Relaxed crystal structures

AgGe2Te3 (P-1), relaxed in r2SCAN+rVV10:
{"group": "P-1", "cell": {"a": 7.258, "b": 7.256, "c": 8.124, "alpha": 98.56, "beta": 73.42, "gamma": 119.99}, "sites": [["Ag", "2i", 0.2058, 0.6788, 0.4152], ["Ge", "2i", 0.9503, -0.003, 0.1554], ["Ge", "2i", 0.3577, 0.6771, 1.008], ["Te", "2i", 0.2748, 0.0365, 0.2577], ["Te", "2i", 0.9033, 0.3329, 0.2332], ["Te", "2i", 0.5897, 0.643, 0.2463]]}
